Relaxed crystal structures

Pt9Ag17As (R3m), relaxed in r2SCAN:
{"group": "R3m", "cell": {"a": 8.491, "c": 21.412}, "sites": [["Pt", "9b", 0.1087, 0.8913, 0], ["Pt", "9b", 0.1108, 0.8892, 0.6648], ["Pt", "9b", 0.1166, 0.8834, 0.3325], ["Ag", "3a", 0, 0, 0.1117], ["Ag", "3a", 0, 0, 0.7761], ["Ag", "9b", 0.2223, 0.7777, 0.5553], ["Ag", "9b", 0.2219, 0.7781, 0.8899], ["Ag", "9b", 0.2225, 0.7775, 0.221], ["Ag", "18c", 0.0012, 0.3336, 0.7777], ["As", "3a", 0, 0, 0.4146]]}

Pt9Ag17Sb (R3m), relaxed in r2SCAN:
{"group": "R3m", "cell": {"a": 8.515, "c": 21.411}, "sites": [["Pt", "9b", 0.1093, 0.8907, 0], ["Pt", "9b", 0.1106, 0.8894, 0.665], ["Pt", "9b", 0.1159, 0.8841, 0.3321], ["Ag", "3a", 0, 0, 0.1115], ["Ag", "3a", 0, 0, 0.7763], ["Ag", "9b", 0.222, 0.778, 0.2214], ["Ag", "9b", 0.2221, 0.7779, 0.8901], ["Ag", "9b", 0.2227, 0.7773, 0.5558], ["Ag", "18c", 0.0043, 0.3335, 0.7776], ["Sb", "3a", 0, 0, 0.4284]]}

Pt9Ag17Al (R3m), relaxed in r2SCAN:
{"group": "R3m", "cell": {"a": 8.457, "c": 21.306}, "sites": [["Pt", "9b", 0.1097, 0.8903, 0], ["Pt", "9b", 0.1107, 0.8893, 0.6651], ["Pt", "9b", 0.1133, 0.8867, 0.3337], ["Ag", "3a", 0, 0, 0.1117], ["Ag", "3a", 0, 0, 0.7763], ["Ag", "9b", 0.2221, 0.7779, 0.8897], ["Ag", "9b", 0.2225, 0.7775, 0.5555], ["Ag", "9b", 0.2238, 0.7762, 0.2193], ["Ag", "18c", 0.0017, 0.335, 0.1106], ["Al", "3a", 0, 0, 0.4222]]}

Pt9Ag17P (R3m), no spin, relaxed in r2SCAN:
{"group": "R3m", "cell": {"a": 8.506, "c": 21.369}, "sites": [["Pt", "9b", 0.1079, 0.8921, 0.0021], ["Pt", "9b", 0.1108, 0.8892, 0.6667], ["Pt", "9b", 0.1181, 0.8819, 0.3353], ["Ag", "3a", 0, 0, 0.1142], ["Ag", "3a", 0, 0, 0.7782], ["Ag", "9b", 0.2221, 0.7779, 0.5573], ["Ag", "9b", 0.2217, 0.7783, 0.892], ["Ag", "9b", 0.2229, 0.7771, 0.2226], ["Ag", "18c", 0.0003, 0.3339, 0.7798], ["P", "3a", 0, 0, 0.4031]]}

Pt9Ag17Cd (R3m), no spin, relaxed in r2SCAN:
{"group": "R3m", "cell": {"a": 8.476, "c": 21.336}, "sites": [["Pt", "9b", 0.1109, 0.8891, 0], ["Pt", "9b", 0.111, 0.889, 0.6663], ["Pt", "9b", 0.1121, 0.8879, 0.3332], ["Ag", "3a", 0, 0, 0.1109], ["Ag", "3a", 0, 0, 0.777], ["Ag", "9b", 0.2223, 0.7777, 0.2222], ["Ag", "9b", 0.2222, 0.7778, 0.8895], ["Ag", "9b", 0.2224, 0.7776, 0.5559], ["Ag", "18c", 0.0014, 0.3334, 0.7774], ["Cd", "3a", 0, 0, 0.4407]]}

Pt9Ag17In (R3m), no spin, relaxed in r2SCAN:
{"group": "R3m", "cell": {"a": 8.492, "c": 21.339}, "sites": [["Pt", "9b", 0.1102, 0.8898, 0], ["Pt", "9b", 0.1108, 0.8892, 0.6653], ["Pt", "9b", 0.1137, 0.8863, 0.3329], ["Ag", "3a", 0, 0, 0.1114], ["Ag", "3a", 0, 0, 0.7764], ["Ag", "9b", 0.2226, 0.7774, 0.221], ["Ag", "9b", 0.2222, 0.7778, 0.8899], ["Ag", "9b", 0.2227, 0.7773, 0.5557], ["Ag", "18c", 0.0027, 0.3334, 0.7773], ["In", "3a", 0, 0, 0.4358]]}

Pt9Ag17Tl (R3m), no spin, relaxed in r2SCAN:
{"group": "R3m", "cell": {"a": 8.505, "c": 21.395}, "sites": [["Pt", "9b", 0.1103, 0.8897, 0], ["Pt", "9b", 0.111, 0.889, 0.6656], ["Pt", "9b", 0.1137, 0.8863, 0.3325], ["Ag", "3a", 0, 0, 0.1112], ["Ag", "3a", 0, 0, 0.7766], ["Ag", "9b", 0.2217, 0.7783, 0.2225], ["Ag", "9b", 0.2221, 0.7779, 0.8899], ["Ag", "9b", 0.2226, 0.7774, 0.5558], ["Ag", "18c", 0.0044, 0.3335, 0.7773], ["Tl", "3a", 0, 0, 0.4391]]}

Pt9Ag17As (R3m), relaxed in PBEsol:
{"group": "R3m", "cell": {"a": 8.412, "c": 21.142}, "sites": [["Pt", "9b", 0.1093, 0.8907, 0], ["Pt", "9b", 0.1108, 0.8892, 0.6651], ["Pt", "9b", 0.1151, 0.8849, 0.3325], ["Ag", "3a", 0, 0, 0.1114], ["Ag", "3a", 0, 0, 0.7764], ["Ag", "9b", 0.2223, 0.7777, 0.5554], ["Ag", "9b", 0.222, 0.778, 0.8896], ["Ag", "9b", 0.2227, 0.7773, 0.221], ["Ag", "18c", 0.0008, 0.3335, 0.7776], ["As", "3a", 0, 0, 0.4199]]}

Pt9Ag17Ge (R3m), relaxed in r2SCAN:
{"group": "R3m", "cell": {"a": 8.477, "c": 21.377}, "sites": [["Pt", "9b", 0.109, 0.891, 0], ["Pt", "9b", 0.1108, 0.8892, 0.665], ["Pt", "9b", 0.1154, 0.8846, 0.3328], ["Ag", "3a", 0, 0, 0.1117], ["Ag", "3a", 0, 0, 0.7764], ["Ag", "9b", 0.2223, 0.7777, 0.5555], ["Ag", "9b", 0.2219, 0.7781, 0.8897], ["Ag", "9b", 0.2229, 0.7771, 0.2205], ["Ag", "18c", 0.0002, 0.3335, 0.7775], ["Ge", "3a", 0, 0, 0.4172]]}

Pt9Ag17Sn (R3m), relaxed in r2SCAN:
{"group": "R3m", "cell": {"a": 8.507, "c": 21.353}, "sites": [["Pt", "9b", 0.1096, 0.8904, 0], ["Pt", "9b", 0.1107, 0.8893, 0.6649], ["Pt", "9b", 0.1152, 0.8848, 0.3326], ["Ag", "3a", 0, 0, 0.1116], ["Ag", "3a", 0, 0, 0.7763], ["Ag", "9b", 0.2224, 0.7776, 0.2207], ["Ag", "9b", 0.2221, 0.7779, 0.8901], ["Ag", "9b", 0.2227, 0.7773, 0.5557], ["Ag", "18c", 0.0035, 0.3334, 0.7774], ["Sn", "3a", 0, 0, 0.4312]]}

Pt9Ag17Si (R3m), relaxed in r2SCAN:
{"group": "R3m", "cell": {"a": 8.468, "c": 21.382}, "sites": [["Pt", "9b", 0.1086, 0.8914, 0], ["Pt", "9b", 0.1108, 0.8892, 0.6651], ["Pt", "9b", 0.1153, 0.8847, 0.3331], ["Ag", "3a", 0, 0, 0.1118], ["Ag", "3a", 0, 0, 0.7765], ["Ag", "9b", 0.2222, 0.7778, 0.5555], ["Ag", "9b", 0.2218, 0.7782, 0.8895], ["Ag", "9b", 0.2232, 0.7768, 0.2202], ["Ag", "18c", 0.002, 0.3351, 0.1108], ["Si", "3a", 0, 0, 0.4095]]}

Pt9Ag17Hg (R3m), relaxed in r2SCAN:
{"group": "R3m", "cell": {"a": 8.482, "c": 21.369}, "sites": [["Pt", "9b", 0.1111, 0.8889, 0], ["Pt", "9b", 0.1108, 0.8892, 0.3337], ["Pt", "9b", 0.1122, 0.8878, 0.6667], ["Ag", "3a", 0, 0, 0.1107], ["Ag", "3a", 0, 0, 0.4446], ["Ag", "9b", 0.2222, 0.7778, 0.2233], ["Ag", "9b", 0.2218, 0.7782, 0.5566], ["Ag", "9b", 0.2225, 0.7775, 0.8897], ["Ag", "18c", 0.0025, 0.3335, 0.1111], ["Hg", "3a", 0, 0, 0.7764]]}
